Relaxed crystal structures

Ba2LaSbO6 (R-3), relaxed in r2SCAN:
{"group": "R-3", "cell": {"a": 6.141, "c": 14.847}, "sites": [["Ba", "6c", 0, 0, 0.2518], ["La", "3a", 0, 0, 0], ["Sb", "3b", 0, 0, 0.5], ["O", "18f", 0.2314, 0.3644, 0.0892]]}

Ba2BiSbO6 (R-3), relaxed in r2SCAN:
{"group": "R-3", "cell": {"a": 6.08, "c": 14.731}, "sites": [["Ba", "6c", 0, 0, 0.2509], ["Bi", "3a", 0, 0, 0], ["Sb", "3b", 0, 0, 0.5], ["O", "18f", 0.2258, 0.3603, 0.0886]]}

Ba2NbSbO6 (R3), relaxed in r2SCAN:
{"group": "R3", "cell": {"a": 5.995, "c": 15.823}, "sites": [["Ba", "3a", 0, 0, 0.256], ["Ba", "3a", 0, 0, 0.7632], ["Sb", "3a", 0, 0, 0.0123], ["Nb", "3a", 0, 0, 0.4964], ["O", "9b", 0.2092, 0.3411, 0.0736], ["O", "9b", 0.7614, 0.6405, 0.8859]]}

BaSbO3 (R-3), relaxed in r2SCAN:
{"group": "R-3", "cell": {"a": 6.007, "c": 14.652}, "sites": [["Ba", "6c", 0, 0, 0.2502], ["Sb", "3a", 0, 0, 0], ["Sb", "3b", 0, 0, 0.5], ["O", "18f", 0.0191, 0.4816, 0.2457]]}

Ba2LaSbO6 (Fm-3m), relaxed in r2SCAN:
{"group": "Fm-3m", "cell": {"a": 8.667}, "sites": [["Ba", "8c", 0.25, 0.25, 0.25], ["La", "4a", 0, 0, 0], ["Sb", "4b", 0.5, 0.5, 0.5], ["O", "24e", 0.2705, 0, 0]]}

Ba2LaSbO6 (C2/m), relaxed in r2SCAN:
{"group": "I2/m", "cell": {"a": 6.153, "b": 6.094, "c": 8.62, "beta": 90.42}, "sites": [["Ba", "4i", 0.5039, 0, 0.248], ["La", "2a", 0, 0, 0], ["Sb", "2c", 0.5, 0.5, 0], ["O", "4i", 0.0582, 0, 0.2721], ["O", "8j", 0.2733, 0.2688, 0.9688]]}

BaLaSbO4 (I4mm), relaxed in r2SCAN:
{"group": "I4mm", "cell": {"a": 3.706, "c": 18.732}, "sites": [["Sb", "2a", 0, 0, 0], ["Ba", "2a", 0, 0, 0.3005], ["La", "2a", 0, 0, 0.6447], ["O", "2a", 0, 0, 0.1668], ["O", "2a", 0, 0, 0.7707], ["O", "4b", 0, 0.5, 0.0457]]}

BaAcSbO4 (I4mm), relaxed in r2SCAN:
{"group": "I4mm", "cell": {"a": 3.745, "c": 19.196}, "sites": [["Sb", "2a", 0, 0, 0], ["Ba", "2a", 0, 0, 0.3024], ["Ac", "2a", 0, 0, 0.6461], ["O", "2a", 0, 0, 0.1695], ["O", "2a", 0, 0, 0.7758], ["O", "4b", 0, 0.5, 0.0442]]}
